Relaxed structures: Cu6Sn5 with Co on 6 of 12 Cu sites and Bi on 4 of 10 Sn sites

The cell and atoms relaxed within their starting symmetry. The learned potential PET-MAD chose the sites of any additives.

The crystal (Bi4Co6Cu6Sn6), relaxed in r2SCAN:
{"group": "C2/c", "cell": {"a": 11.189, "b": 7.197, "c": 9.936, "beta": 99.14}, "sites": [["Bi", "8f", 0.2116, 0.1654, 0.1523], ["Co", "4e", 0, 0.1721, 0.25], ["Co", "8f", 0.092, 0.4856, 0.2029], ["Cu", "4a", 0, 0, 0], ["Cu", "8f", 0.193, 0.0115, 0.4013], ["Sn", "4e", 0, 0.1865, 0.75], ["Sn", "8f", 0.1014, 0.3466, 0.47]]}
